Relaxed structures from a DFT study of these cases:
- isopropoxodimethylaluminium adsorbed on a full inhibitor layer of acetic acid (bound by AcOH + OH* → C2H3O2* + H2O; 5.4 per nm²) on amorphous Al2O3 with 7.2 OH per nm²
- the reaction [C2H3O2]* + AlMe2(OiPr) → Me* + [C2H3O2]AlMe(OiPr)* (AlMe2(OiPr) = isopropoxodimethylaluminium) at a full inhibitor layer of acetic acid (bound by AcOH + OH* → C2H3O2* + H2O; 5.4 per nm²) on amorphous Al2O3 with 7.2 OH per nm²
- the reaction O-H* + AlMe2(OiPr) → O-AlMe2* + iPrOH (AlMe2(OiPr) = isopropoxodimethylaluminium) at a full inhibitor layer of acetic acid (bound by AcOH + OH* → C2H3O2* + H2O; 5.4 per nm²) on amorphous Al2O3 with 7.2 OH per nm²
- isopropoxodimethylaluminium adsorbed on a full inhibitor layer of acetic acid (bound by AcOH + OH* → C2H3O2* + H2O; 5.4 per nm²), less one molecule per cell, on amorphous Al2O3 with 7.2 OH per nm²
- the reaction O-H* + AlMe2(OiPr) → O-AlMe(OiPr)* + CH4 (AlMe2(OiPr) = isopropoxodimethylaluminium) at a full inhibitor layer of acetic acid (bound by AcOH + OH* → C2H3O2* + H2O; 5.4 per nm²), less one molecule per cell, on amorphous Al2O3 with 7.2 OH per nm²
- the reaction O-H* + AlMe2(OiPr) → O-AlMe2* + iPrOH (AlMe2(OiPr) = isopropoxodimethylaluminium) at a full inhibitor layer of acetic acid (bound by AcOH + OH* → C2H3O2* + H2O; 5.4 per nm²), less one molecule per cell, on amorphous Al2O3 with 7.2 OH per nm²
- the reaction [C2H3O2]* + AlMe2(OiPr) → Me* + [C2H3O2]AlMe(OiPr)* (AlMe2(OiPr) = isopropoxodimethylaluminium) at a full inhibitor layer of acetic acid (bound by AcOH + OH* → C2H3O2* + H2O; 5.4 per nm²), less one molecule per cell, on amorphous Al2O3 with 7.2 OH per nm²

They can include metastable forms and reference structures, such as a clean host or a free molecule. Learned potentials proposed many of the starting structures, and made any amorphous part.

A slab (Al37C17H39O68), relaxed in r2SCAN+rVV10 with the first 52 atoms held:
161
Lattice="10.3634 0 0 -0.0736 10.699 0 0 0 32.5" pbc="T T F"
H 0.559 4.656 6
H 9.607 0.713 6.199
H 5.632 10.403 6.731
O 0.467 5.129 6.829
O 9.748 10.666 6.761
H 9.216 6.821 7.071
O 5.081 10.394 7.52
H 5.85 3.325 7.611
H 1.074 0.032 7.696
O 8.667 6.339 7.703
O 9.895 2.857 7.856
O 7.309 9.059 7.923
O 7.394 1.112 8.008
O 5.21 2.731 8.013
O 2.407 3.369 8.13
Al 9.449 4.684 8.081
Al 1.776 5.05 8.104
O 2.843 6.349 8.106
Al 8.641 10.293 8.097
O 1.708 0.529 8.281
Al 1.059 2.227 8.485
Al 5.694 1.061 8.626
O 7.882 4.029 8.639
O 9.609 8.793 8.656
Al 8.473 2.212 8.85
Al 5.698 9.097 8.78
Al 8.071 7.672 8.858
O 3.776 9.044 9.201
Al 3.864 3.176 9.336
O 0.419 4.942 9.326
O 9.387 0.712 9.424
Al 3.141 7.388 9.432
O 4.031 1.361 9.509
O 6.329 7.542 9.528
Al 2.936 10.63 9.5
O 5.972 10.427 9.972
Al 6.879 4.149 10.114
O 0.801 2.328 10.245
O 5.134 4.168 10.174
Al 10.305 8.272 10.16
O 1.593 7.613 10.329
O 9.011 7.104 10.36
O 7.605 2.534 10.503
O 2.728 4.054 10.619
Al 0.226 0.58 10.739
O 4.096 6.629 10.674
Al 0.954 4.024 10.781
O 1.936 10.629 10.955
O 7.274 5.504 11.122
Al 5.875 6.843 11.183
O 9.971 9.604 11.252
Al 4.009 4.947 11.604
Al 5.891 10.146 11.624
Al 8.893 5.908 11.671
O 10.037 4.523 11.908
Al 8.071 1.892 12.083
Al 1.999 7.329 12.115
O 6.398 8.497 12.126
O 9.737 1.286 12.233
O 6.906 0.637 12.525
O 2.442 5.676 12.551
O 5.284 5.941 12.626
O 4.457 10.62 12.57
O 0.329 7.496 12.737
Al 2.574 10.472 12.685
O 4.425 3.643 12.901
Al 10.07 9.142 12.931
O 2.892 8.609 13.042
O 7.706 3.245 13.151
O 2.35 1.483 13.321
O 8.586 5.934 13.411
O 0.884 10.257 13.544
Al 0.446 1.271 13.714
Al 6.063 3.555 13.712
Al 9.47 4.313 13.78
Al 5.649 0.479 13.923
Al 6.939 8.608 13.856
O 8.712 8.582 13.939
Al 3.557 2.523 14.067
O 0.151 2.917 14.245
Al 2.131 5.394 14.273
Al 5.097 6.168 14.333
Al 9.688 6.95 14.433
O 5.329 2.08 14.484
O 0.434 5.523 14.59
O 5.49 7.875 14.604
Al 3.663 8.351 14.675
O 3.422 6.503 14.838
O 6.789 10.167 14.76
O 6.107 4.863 14.95
O 2.729 3.849 14.958
O 4.128 10.266 15.06
O 9.531 0.906 15.257
O 0.5 8.053 15.387
O 8.68 4.013 15.489
H 2.098 3.538 15.649
Al 8.125 10.626 15.827
O 3.295 1.409 15.906
Al 9.722 2.628 15.881
O 8.469 6.67 15.882
C 3.798 0.302 16.093
Al 7.5 5.169 16.051
O 2.514 8.599 16.075
C 1.362 8.094 16.293
H 8.252 7.495 16.359
O 0.921 3.021 16.77
O 8.33 9.169 16.867
O 7.292 0.971 17.011
O 5.966 6.458 17.182
H 4.458 9.521 17.476
C 4.012 10.511 17.471
O 8.906 2.39 17.564
O 7.072 4.662 17.746
H 0.185 6.96 17.653
C 1.075 7.585 17.657
C 7.851 1.777 17.839
H 4.777 0.53 17.917
C 1.269 3.049 18.008
C 6.183 5.572 18.031
H 1.923 7.03 18.062
C 8.665 9.285 18.147
H 3.098 10.515 18.063
H 0.821 0.962 18.243
H 0.915 8.441 18.322
O 1.741 4.103 18.489
H 8.489 7.188 18.609
O 9.268 10.254 18.572
C 1.137 1.816 18.834
H 6.153 2.189 19.03
C 8.207 8.157 19.024
H 7.114 8.176 19.066
C 7.21 1.962 19.169
H 2.081 1.629 19.346
C 5.518 5.51 19.358
H 4.619 6.12 19.397
H 3.216 8.587 19.474
H 0.388 1.993 19.61
H 5.27 4.478 19.606
H 7.283 1.02 19.716
H 7.693 2.761 19.722
H 9.522 4.632 19.699
H 8.623 8.265 20.021
H 6.232 5.849 20.115
O 2.44 6.221 20.175
Al 1.688 4.649 20.311
C 10.092 4.721 20.633
H 1.134 7.755 20.605
C 3.156 8.461 20.556
H 3.642 2.976 20.751
C 2.134 7.384 20.9
H 4.144 8.161 20.916
H 2.898 9.42 21.012
H 9.787 5.668 21.092
C 2.793 3.364 21.327
H 9.729 3.93 21.3
H 2.238 2.493 21.692
H 3.225 3.847 22.21
C 2.109 7.12 22.402
H 1.355 6.371 22.654
H 3.084 6.748 22.726
H 1.881 8.031 22.961

A slab (Al37C17H39O68), relaxed in r2SCAN+rVV10 with the first 52 atoms held:
161
Lattice="10.3634 0 0 -0.0736 10.699 0 0 0 32.5" pbc="T T F"
H 0.559 4.656 6
H 9.607 0.713 6.199
H 5.632 10.403 6.731
O 0.467 5.129 6.829
O 9.748 10.666 6.761
H 9.216 6.821 7.071
O 5.081 10.394 7.52
H 5.85 3.325 7.611
H 1.074 0.032 7.696
O 8.667 6.339 7.703
O 9.895 2.857 7.856
O 7.309 9.059 7.923
O 7.394 1.112 8.008
O 5.21 2.731 8.013
O 2.407 3.369 8.13
Al 9.449 4.684 8.081
Al 1.776 5.05 8.104
O 2.843 6.349 8.106
Al 8.641 10.293 8.097
O 1.708 0.529 8.281
Al 1.059 2.227 8.485
Al 5.694 1.061 8.626
O 7.882 4.029 8.639
O 9.609 8.793 8.656
Al 8.473 2.212 8.85
Al 5.698 9.097 8.78
Al 8.071 7.672 8.858
O 3.776 9.044 9.201
Al 3.864 3.176 9.336
O 0.419 4.942 9.326
O 9.387 0.712 9.424
Al 3.141 7.388 9.432
O 4.031 1.361 9.509
O 6.329 7.542 9.528
Al 2.936 10.63 9.5
O 5.972 10.427 9.972
Al 6.879 4.149 10.114
O 0.801 2.328 10.245
O 5.134 4.168 10.174
Al 10.305 8.272 10.16
O 1.593 7.613 10.329
O 9.011 7.104 10.36
O 7.605 2.534 10.503
O 2.728 4.054 10.619
Al 0.226 0.58 10.739
O 4.096 6.629 10.674
Al 0.954 4.024 10.781
O 1.936 10.629 10.955
O 7.274 5.504 11.122
Al 5.875 6.843 11.183
O 9.971 9.604 11.252
Al 4.009 4.947 11.604
Al 5.89 10.147 11.624
Al 8.893 5.907 11.671
O 10.037 4.522 11.907
Al 8.071 1.89 12.083
Al 1.999 7.326 12.113
O 6.402 8.498 12.121
O 9.738 1.285 12.236
O 6.902 0.639 12.524
O 2.441 5.673 12.553
O 5.284 5.94 12.627
O 4.455 10.619 12.57
O 0.331 7.494 12.739
Al 2.574 10.468 12.686
O 4.424 3.641 12.898
Al 10.072 9.14 12.929
O 2.893 8.607 13.034
O 7.708 3.242 13.153
O 2.353 1.477 13.334
O 8.589 5.93 13.414
O 0.885 10.252 13.546
Al 0.446 1.267 13.719
Al 6.062 3.552 13.707
Al 9.477 4.31 13.779
Al 5.643 0.476 13.926
Al 6.942 8.611 13.851
O 8.714 8.581 13.936
Al 3.559 2.525 14.064
O 0.156 2.915 14.247
Al 2.133 5.394 14.276
Al 5.102 6.172 14.337
Al 9.688 6.951 14.435
O 5.324 2.08 14.485
O 0.435 5.523 14.593
O 5.49 7.881 14.59
Al 3.666 8.35 14.664
O 3.425 6.503 14.836
O 6.793 10.17 14.756
O 6.112 4.861 14.942
O 2.731 3.844 14.964
O 4.137 10.261 15.06
O 9.537 0.904 15.262
O 0.484 8.045 15.409
O 8.687 4.009 15.489
H 2.101 3.53 15.653
Al 8.121 10.632 15.828
O 3.306 1.387 15.947
Al 9.727 2.626 15.885
O 8.448 6.681 15.873
Al 7.512 5.164 16.028
O 2.509 8.61 16.049
C 3.813 0.279 16.111
C 1.355 8.132 16.302
H 8.245 7.503 16.362
O 0.914 3.018 16.782
O 8.313 9.18 16.874
O 7.278 0.993 16.989
O 5.81 6.52 17.138
H 4.498 9.47 17.454
C 4.041 10.456 17.478
O 8.894 2.401 17.564
O 7.004 4.766 17.711
H 0.238 7.028 17.739
C 1.069 7.729 17.703
C 7.825 1.802 17.821
H 4.8 0.471 17.939
C 1.237 3.018 18.028
C 6.056 5.632 17.967
H 0.942 0.899 18.15
H 3.131 10.429 18.075
H 1.941 7.296 18.193
C 8.593 9.303 18.168
H 0.795 8.626 18.266
O 1.619 4.082 18.562
H 8.425 7.209 18.632
O 9.175 10.275 18.613
C 1.178 1.741 18.793
H 6.1 2.248 18.96
H 7.009 8.174 19.004
C 8.101 8.174 19.026
C 7.151 2.012 19.13
H 2.122 1.598 19.321
C 5.343 5.49 19.265
H 4.488 6.157 19.336
H 5.005 4.461 19.39
H 0.398 1.823 19.553
H 7.2 1.076 19.691
H 7.628 2.812 19.688
H 8.459 8.296 20.044
H 6.045 5.684 20.081
H 9.471 4.817 20.23
O 2.21 6.195 20.275
Al 1.675 4.532 20.402
H 3.422 8.518 20.403
H 0.856 8.553 20.516
H 3.748 2.94 20.56
C 10.148 4.353 20.958
H 9.816 3.317 21.088
C 2.997 3.331 21.257
H 0.018 7.226 21.336
C 2.172 7.069 21.381
H 4.312 7.39 21.439
C 0.884 7.888 21.382
C 3.395 7.975 21.353
H 2.535 2.461 21.736
H 9.963 4.846 21.919
H 3.559 3.853 22.04
H 3.372 8.703 22.167
H 2.202 6.495 22.326
H 0.806 8.502 22.283

A slab (Al36C12H26O67), relaxed in r2SCAN+rVV10 with the first 52 atoms held:
141
Lattice="10.3634 0 0 -0.0736 10.699 0 0 0 27.5" pbc="T T F"
H 0.559 4.656 6
H 9.607 0.713 6.199
H 5.632 10.403 6.731
O 0.467 5.129 6.829
O 9.748 10.666 6.761
H 9.216 6.821 7.071
O 5.081 10.394 7.52
H 5.85 3.325 7.611
H 1.074 0.032 7.696
O 8.667 6.339 7.703
O 9.895 2.857 7.856
O 7.309 9.059 7.923
O 7.394 1.112 8.008
O 5.21 2.731 8.013
O 2.407 3.369 8.13
Al 9.449 4.684 8.081
Al 1.776 5.05 8.104
O 2.843 6.349 8.106
Al 8.641 10.293 8.097
O 1.708 0.529 8.281
Al 1.059 2.227 8.485
Al 5.694 1.061 8.626
O 7.882 4.029 8.639
O 9.609 8.793 8.656
Al 8.473 2.212 8.85
Al 5.698 9.097 8.78
Al 8.071 7.672 8.858
O 3.776 9.044 9.201
Al 3.864 3.176 9.336
O 0.419 4.942 9.326
O 9.387 0.712 9.424
Al 3.141 7.388 9.432
O 4.031 1.361 9.509
O 6.329 7.542 9.528
Al 2.936 10.63 9.5
O 5.972 10.427 9.972
Al 6.879 4.149 10.114
O 0.801 2.328 10.245
O 5.134 4.168 10.174
Al 10.305 8.272 10.16
O 1.593 7.613 10.329
O 9.011 7.104 10.36
O 7.605 2.534 10.503
O 2.728 4.054 10.619
Al 0.226 0.58 10.739
O 4.096 6.629 10.674
Al 0.954 4.024 10.781
O 1.936 10.629 10.955
O 7.274 5.504 11.122
Al 5.875 6.843 11.183
O 9.971 9.604 11.252
Al 4.009 4.947 11.604
Al 5.891 10.151 11.624
Al 8.891 5.905 11.669
O 10.038 4.526 11.906
Al 8.073 1.896 12.085
Al 2.003 7.331 12.116
O 6.403 8.5 12.12
O 9.737 1.285 12.235
O 6.905 0.643 12.524
O 2.441 5.676 12.549
O 5.285 5.942 12.627
O 4.459 10.621 12.575
Al 2.575 10.475 12.685
O 0.339 7.504 12.756
O 4.427 3.64 12.895
Al 10.074 9.149 12.931
O 2.896 8.612 13.041
O 7.708 3.248 13.156
O 2.355 1.483 13.319
O 8.59 5.931 13.412
O 0.888 10.261 13.543
Al 0.451 1.276 13.717
Al 6.06 3.555 13.706
Al 9.482 4.313 13.78
Al 6.941 8.616 13.849
Al 5.65 0.482 13.926
O 8.714 8.586 13.935
Al 3.555 2.528 14.07
O 0.16 2.925 14.234
Al 2.136 5.385 14.271
Al 5.098 6.175 14.335
Al 9.685 6.958 14.428
O 5.329 2.084 14.487
O 0.438 5.537 14.598
O 5.492 7.884 14.589
Al 3.671 8.356 14.672
O 3.422 6.508 14.832
O 6.801 10.175 14.757
O 6.114 4.869 14.944
O 2.727 3.847 14.95
O 4.14 10.253 15.071
O 9.558 0.92 15.263
O 0.455 8.067 15.44
O 8.706 4.009 15.504
H 2.095 3.542 15.664
Al 8.147 10.638 15.81
O 3.293 1.398 15.899
Al 9.781 2.641 15.907
O 8.433 6.683 15.868
Al 7.521 5.154 16.017
C 3.788 0.292 16.095
O 2.497 8.59 16.059
H 8.226 7.51 16.346
C 1.388 7.996 16.269
O 0.974 3.031 16.74
O 8.353 9.181 16.85
O 7.304 0.973 16.994
O 5.723 6.583 17.172
C 1.245 7.218 17.534
H 4.346 9.482 17.501
C 3.982 10.505 17.48
O 8.894 2.417 17.57
H 2.068 6.501 17.604
H 0.297 6.689 17.56
O 6.954 4.825 17.696
C 7.834 1.803 17.813
H 4.819 0.473 17.888
C 1.585 3.055 17.914
C 5.985 5.669 17.959
C 8.724 9.279 18.119
H 3.084 10.609 18.089
O 2.446 3.882 18.152
H 0.861 1.083 18.443
H 1.329 7.899 18.385
H 8.593 7.169 18.534
O 9.326 10.243 18.554
C 1.177 2.011 18.915
H 6.103 2.344 18.898
H 4.406 4.74 18.996
H 7.204 8.114 19.025
C 8.296 8.121 18.977
C 7.125 2.023 19.106
C 5.218 5.439 19.22
H 0.313 2.382 19.47
H 7.084 1.075 19.645
H 1.992 1.848 19.618
H 4.767 6.37 19.56
H 7.631 2.778 19.699
H 5.85 5.005 19.993
H 8.715 8.217 19.975

A slab (Al36C12H26O67), relaxed in r2SCAN+rVV10 with the first 52 atoms held:
141
Lattice="10.3634 0 0 -0.0736 10.699 0 0 0 27.5" pbc="T T F"
H 0.559 4.656 6
H 9.607 0.713 6.199
H 5.632 10.403 6.731
O 0.467 5.129 6.829
O 9.748 10.666 6.761
H 9.216 6.821 7.071
O 5.081 10.394 7.52
H 5.85 3.325 7.611
H 1.074 0.032 7.696
O 8.667 6.339 7.703
O 9.895 2.857 7.856
O 7.309 9.059 7.923
O 7.394 1.112 8.008
O 5.21 2.731 8.013
O 2.407 3.369 8.13
Al 9.449 4.684 8.081
Al 1.776 5.05 8.104
O 2.843 6.349 8.106
Al 8.641 10.293 8.097
O 1.708 0.529 8.281
Al 1.059 2.227 8.485
Al 5.694 1.061 8.626
O 7.882 4.029 8.639
O 9.609 8.793 8.656
Al 8.473 2.212 8.85
Al 5.698 9.097 8.78
Al 8.071 7.672 8.858
O 3.776 9.044 9.201
Al 3.864 3.176 9.336
O 0.419 4.942 9.326
O 9.387 0.712 9.424
Al 3.141 7.388 9.432
O 4.031 1.361 9.509
O 6.329 7.542 9.528
Al 2.936 10.63 9.5
O 5.972 10.427 9.972
Al 6.879 4.149 10.114
O 0.801 2.328 10.245
O 5.134 4.168 10.174
Al 10.305 8.272 10.16
O 1.593 7.613 10.329
O 9.011 7.104 10.36
O 7.605 2.534 10.503
O 2.728 4.054 10.619
Al 0.226 0.58 10.739
O 4.096 6.629 10.674
Al 0.954 4.024 10.781
O 1.936 10.629 10.955
O 7.274 5.504 11.122
Al 5.875 6.843 11.183
O 9.971 9.604 11.252
Al 4.009 4.947 11.604
Al 5.892 10.151 11.624
Al 8.891 5.903 11.667
O 10.037 4.525 11.906
Al 8.074 1.896 12.084
Al 2.004 7.331 12.117
O 6.403 8.5 12.12
O 9.738 1.284 12.236
O 6.905 0.644 12.523
O 2.441 5.676 12.549
O 5.286 5.941 12.627
O 4.46 10.622 12.576
Al 2.576 10.476 12.684
O 0.341 7.507 12.759
O 4.427 3.641 12.896
Al 10.075 9.151 12.931
O 2.897 8.614 13.04
O 7.71 3.249 13.156
O 2.355 1.485 13.319
O 8.592 5.931 13.411
O 0.889 10.261 13.545
Al 0.452 1.278 13.718
Al 6.061 3.557 13.704
Al 9.479 4.311 13.78
Al 6.942 8.615 13.847
Al 5.652 0.484 13.926
O 8.715 8.587 13.933
Al 3.556 2.527 14.073
O 0.16 2.926 14.234
Al 2.136 5.385 14.27
Al 5.099 6.176 14.334
Al 9.687 6.958 14.425
O 5.332 2.085 14.486
O 0.438 5.538 14.597
O 5.492 7.884 14.588
Al 3.672 8.358 14.67
O 3.422 6.509 14.83
O 6.802 10.174 14.754
O 6.113 4.87 14.943
O 2.729 3.848 14.953
O 4.142 10.254 15.072
O 9.558 0.921 15.264
O 0.453 8.068 15.443
O 8.705 4.01 15.504
H 2.097 3.545 15.667
Al 8.147 10.636 15.81
O 3.298 1.4 15.898
Al 9.779 2.642 15.908
O 8.432 6.682 15.866
Al 7.519 5.156 16.018
C 3.789 0.292 16.095
O 2.496 8.591 16.055
H 8.226 7.509 16.345
C 1.388 7.998 16.269
O 0.97 3.032 16.743
O 8.352 9.179 16.849
O 7.3 0.97 16.99
O 5.723 6.582 17.173
C 1.249 7.225 17.537
H 4.349 9.482 17.499
C 3.978 10.503 17.481
O 8.886 2.418 17.57
H 2.083 6.522 17.619
H 0.308 6.682 17.56
O 6.953 4.823 17.696
C 7.825 1.803 17.81
H 4.807 0.475 17.896
C 1.584 3.033 17.915
C 5.983 5.666 17.959
C 8.724 9.274 18.118
H 3.076 10.599 18.083
O 2.448 3.855 18.167
H 0.879 1.047 18.404
H 1.313 7.913 18.384
H 8.589 7.16 18.516
O 9.32 10.24 18.556
C 1.177 1.97 18.897
H 6.092 2.371 18.875
H 4.384 4.749 18.974
H 7.215 8.109 19.039
C 8.306 8.11 18.971
C 7.105 2.029 19.096
C 5.209 5.43 19.213
H 0.299 2.318 19.445
H 7.036 1.079 19.629
H 1.985 1.804 19.606
H 4.774 6.363 19.567
H 7.616 2.771 19.699
H 5.829 4.971 19.981
H 8.741 8.196 19.963

A slab (Al37C17H39O68), relaxed in r2SCAN+rVV10 with the first 52 atoms held:
161
Lattice="10.3634 0 0 -0.0736 10.699 0 0 0 32.5" pbc="T T F"
H 0.559 4.656 6
H 9.607 0.713 6.199
H 5.632 10.403 6.731
O 0.467 5.129 6.829
O 9.748 10.666 6.761
H 9.216 6.821 7.071
O 5.081 10.394 7.52
H 5.85 3.325 7.611
H 1.074 0.032 7.696
O 8.667 6.339 7.703
O 9.895 2.857 7.856
O 7.309 9.059 7.923
O 7.394 1.112 8.008
O 5.21 2.731 8.013
O 2.407 3.369 8.13
Al 9.449 4.684 8.081
Al 1.776 5.05 8.104
O 2.843 6.349 8.106
Al 8.641 10.293 8.097
O 1.708 0.529 8.281
Al 1.059 2.227 8.485
Al 5.694 1.061 8.626
O 7.882 4.029 8.639
O 9.609 8.793 8.656
Al 8.473 2.212 8.85
Al 5.698 9.097 8.78
Al 8.071 7.672 8.858
O 3.776 9.044 9.201
Al 3.864 3.176 9.336
O 0.419 4.942 9.326
O 9.387 0.712 9.424
Al 3.141 7.388 9.432
O 4.031 1.361 9.509
O 6.329 7.542 9.528
Al 2.936 10.63 9.5
O 5.972 10.427 9.972
Al 6.879 4.149 10.114
O 0.801 2.328 10.245
O 5.134 4.168 10.174
Al 10.305 8.272 10.16
O 1.593 7.613 10.329
O 9.011 7.104 10.36
O 7.605 2.534 10.503
O 2.728 4.054 10.619
Al 0.226 0.58 10.739
O 4.096 6.629 10.674
Al 0.954 4.024 10.781
O 1.936 10.629 10.955
O 7.274 5.504 11.122
Al 5.875 6.843 11.183
O 9.971 9.604 11.252
Al 4.009 4.947 11.604
Al 5.87 10.142 11.612
Al 8.9 5.901 11.677
O 9.988 4.474 11.863
Al 8.086 1.838 12.03
Al 2.046 7.312 12.124
O 6.388 8.503 12.095
O 9.757 1.299 12.22
O 6.918 0.627 12.475
O 2.375 5.631 12.594
Al 2.594 10.506 12.649
O 4.464 10.677 12.551
O 5.26 5.973 12.671
O 4.465 3.613 12.806
O 0.415 7.512 12.849
O 2.951 8.661 12.923
Al 10.096 9.147 12.936
O 7.747 3.21 13.095
O 2.373 1.525 13.297
O 8.741 5.855 13.466
O 0.911 10.287 13.517
Al 6.084 3.6 13.625
Al 0.5 1.321 13.676
Al 9.296 4.11 13.659
O 8.704 8.507 13.846
Al 6.958 8.638 13.809
Al 5.677 0.523 13.889
Al 3.598 2.566 14.044
O 0.229 2.998 14.188
O 5.391 2.135 14.422
Al 2.178 5.464 14.382
Al 5.143 6.192 14.474
Al 9.751 6.993 14.489
O 5.543 7.931 14.594
Al 3.7 8.4 14.552
O 3.438 6.641 14.721
O 6.854 10.206 14.674
O 6.339 4.917 14.786
O 2.97 3.966 14.989
O 9.58 0.945 15.144
O 0.626 5.797 15.085
O 4.294 10.305 15.051
O 8.731 3.889 15.468
O 0.204 8.451 15.592
Al 8.162 0.126 15.744
O 2.391 8.872 15.708
O 3.384 1.449 15.793
Al 9.85 2.598 15.888
Al 7.717 5.208 15.914
C 3.903 0.361 16.035
H 2.895 3.818 15.989
O 8.807 6.588 16.047
C 1.195 9.04 16.08
O 7.072 1.312 16.628
O 5.015 6.139 16.627
H 1.459 0.304 16.84
O 1.006 2.668 16.769
H 5.992 8.429 16.884
H 2.682 6.14 16.996
Al 0.011 6.192 17.107
O 8.257 9.697 17.089
C 1 10.041 17.176
O 6.795 5.075 17.443
C 4.091 10.626 17.431
O 8.889 2.17 17.514
H -0.038 10.163 17.454
H 5.22 0.144 17.616
C 7.649 1.966 17.567
O 2.85 3.542 17.578
C 5.607 5.577 17.559
H 3.929 9.559 17.562
C 1.807 2.907 17.749
C 1.904 6.523 17.651
H 7.103 7.493 17.844
H 9.276 8.397 17.751
H 2.186 7.558 17.858
C 6.464 8.378 17.865
H 1.583 9.73 18.042
H 3.572 0.509 18.129
C 7.36 9.541 18.076
O 9.719 7.742 18.321
H 5.825 2.666 18.389
H 9.79 3.841 18.417
C 9.717 4.917 18.486
H 2.024 5.988 18.599
C 6.837 2.436 18.718
H 5.723 8.297 18.656
H 8.682 5.138 18.756
H 4.377 4.563 18.93
C 4.984 5.472 18.913
H 0.518 1.829 19.109
C 1.472 2.35 19.107
H 4.299 6.302 19.071
O 7.36 10.242 19.064
H 7.306 3.298 19.181
H 6.794 1.612 19.432
H 2.272 1.68 19.426
H 10.326 5.21 19.35
H 9.604 9.304 19.639
H 5.748 5.42 19.686
C 9.77 8.226 19.699
H 1.441 3.173 19.822
H 1.573 8.431 19.768
H 7.685 7.76 20.091
C 0.762 7.965 20.324
H 0.966 6.897 20.387
C 8.667 7.592 20.528
H 8.833 6.519 20.626
H 0.757 8.372 21.337
H 8.665 8.038 21.525

A slab (Al37C14H31O67), relaxed in r2SCAN+rVV10 with the first 52 atoms held:
149
Lattice="10.3634 0 0 -0.0736 10.699 0 0 0 32.5" pbc="T T F"
H 0.559 4.656 6
H 9.607 0.713 6.199
H 5.632 10.403 6.731
O 0.467 5.129 6.829
O 9.748 10.666 6.761
H 9.216 6.821 7.071
O 5.081 10.394 7.52
H 5.85 3.325 7.611
H 1.074 0.032 7.696
O 8.667 6.339 7.703
O 9.895 2.857 7.856
O 7.309 9.059 7.923
O 7.394 1.112 8.008
O 5.21 2.731 8.013
O 2.407 3.369 8.13
Al 9.449 4.684 8.081
Al 1.776 5.05 8.104
O 2.843 6.349 8.106
Al 8.641 10.293 8.097
O 1.708 0.529 8.281
Al 1.059 2.227 8.485
Al 5.694 1.061 8.626
O 7.882 4.029 8.639
O 9.609 8.793 8.656
Al 8.473 2.212 8.85
Al 5.698 9.097 8.78
Al 8.071 7.672 8.858
O 3.776 9.044 9.201
Al 3.864 3.176 9.336
O 0.419 4.942 9.326
O 9.387 0.712 9.424
Al 3.141 7.388 9.432
O 4.031 1.361 9.509
O 6.329 7.542 9.528
Al 2.936 10.63 9.5
O 5.972 10.427 9.972
Al 6.879 4.149 10.114
O 0.801 2.328 10.245
O 5.134 4.168 10.174
Al 10.305 8.272 10.16
O 1.593 7.613 10.329
O 9.011 7.104 10.36
O 7.605 2.534 10.503
O 2.728 4.054 10.619
Al 0.226 0.58 10.739
O 4.096 6.629 10.674
Al 0.954 4.024 10.781
O 1.936 10.629 10.955
O 7.274 5.504 11.122
Al 5.875 6.843 11.183
O 9.971 9.604 11.252
Al 4.009 4.947 11.604
Al 5.85 10.146 11.609
Al 8.904 5.899 11.674
O 9.982 4.463 11.858
Al 8.069 1.834 12.032
Al 2.039 7.313 12.123
O 6.385 8.51 12.074
O 9.742 1.295 12.226
O 6.884 0.641 12.468
O 4.443 10.679 12.54
O 2.396 5.647 12.623
O 5.272 5.963 12.661
Al 2.585 10.5 12.665
O 4.444 3.616 12.827
O 0.402 7.494 12.838
O 2.944 8.642 12.934
Al 10.09 9.138 12.932
O 7.705 3.21 13.095
O 2.365 1.509 13.359
O 8.753 5.844 13.463
O 0.899 10.282 13.508
Al 0.473 1.306 13.701
Al 6.054 3.595 13.659
Al 9.25 4.089 13.653
O 8.687 8.498 13.818
Al 6.952 8.671 13.792
Al 5.654 0.521 13.892
Al 3.583 2.565 14.068
O 0.18 2.985 14.192
Al 2.229 5.463 14.401
Al 5.181 6.232 14.434
O 5.357 2.127 14.456
Al 9.727 7.008 14.479
O 5.533 7.961 14.533
Al 3.709 8.401 14.564
O 6.851 10.229 14.657
O 6.284 4.915 14.838
O 3.489 6.615 14.81
O 2.944 3.942 15.015
O 4.253 10.289 15.006
O 0.675 5.809 15.135
O 9.554 0.919 15.179
O 8.693 3.895 15.458
O 0.195 8.448 15.503
O 2.376 8.844 15.689
Al 8.168 0.023 15.788
Al 9.795 2.583 15.898
O 3.417 1.367 15.966
H 2.847 3.837 16.029
Al 7.668 5.192 15.978
O 8.811 6.546 16.035
C 3.945 0.27 16.089
C 1.176 8.991 16.061
O 0.983 2.645 16.736
H 1.201 0.24 16.841
O 7.151 1.176 16.763
O 5.289 6.48 16.755
Al 0.033 6.026 16.901
O 8.141 9.371 16.913
C 0.971 9.922 17.207
H 2.387 7.265 17.439
H 4.087 9.319 17.448
C 4.27 10.392 17.403
O 8.889 2.286 17.543
O 6.766 5.003 17.517
H 5.349 10.556 17.476
O 2.721 3.695 17.567
H -0.019 9.856 17.634
C 7.71 1.885 17.674
C 1.764 2.924 17.719
C 5.697 5.732 17.653
C 1.507 6.863 17.938
H 1.722 9.72 17.968
H 3.856 0.213 18.223
C 8.072 9.385 18.227
H 7.868 7.264 18.35
H 8.781 4.396 18.425
C 9.693 4.976 18.427
H 1.858 6.016 18.538
H 5.899 2.494 18.582
H 6.386 8.167 18.592
H 1.146 7.599 18.665
C 7.455 8.155 18.82
C 6.909 2.216 18.883
H 0.098 4.376 18.915
H 4.344 4.731 18.908
O 8.467 10.318 18.91
H 2.117 1.313 19.031
C 1.527 2.233 19.028
C 4.988 5.614 18.962
H 0.48 1.962 19.148
H 9.525 5.819 19.116
H 4.346 6.476 19.126
H 7.375 3.016 19.45
H 6.86 1.313 19.495
H 5.7 5.483 19.775
H 1.874 2.855 19.851
H 7.601 8.136 19.897
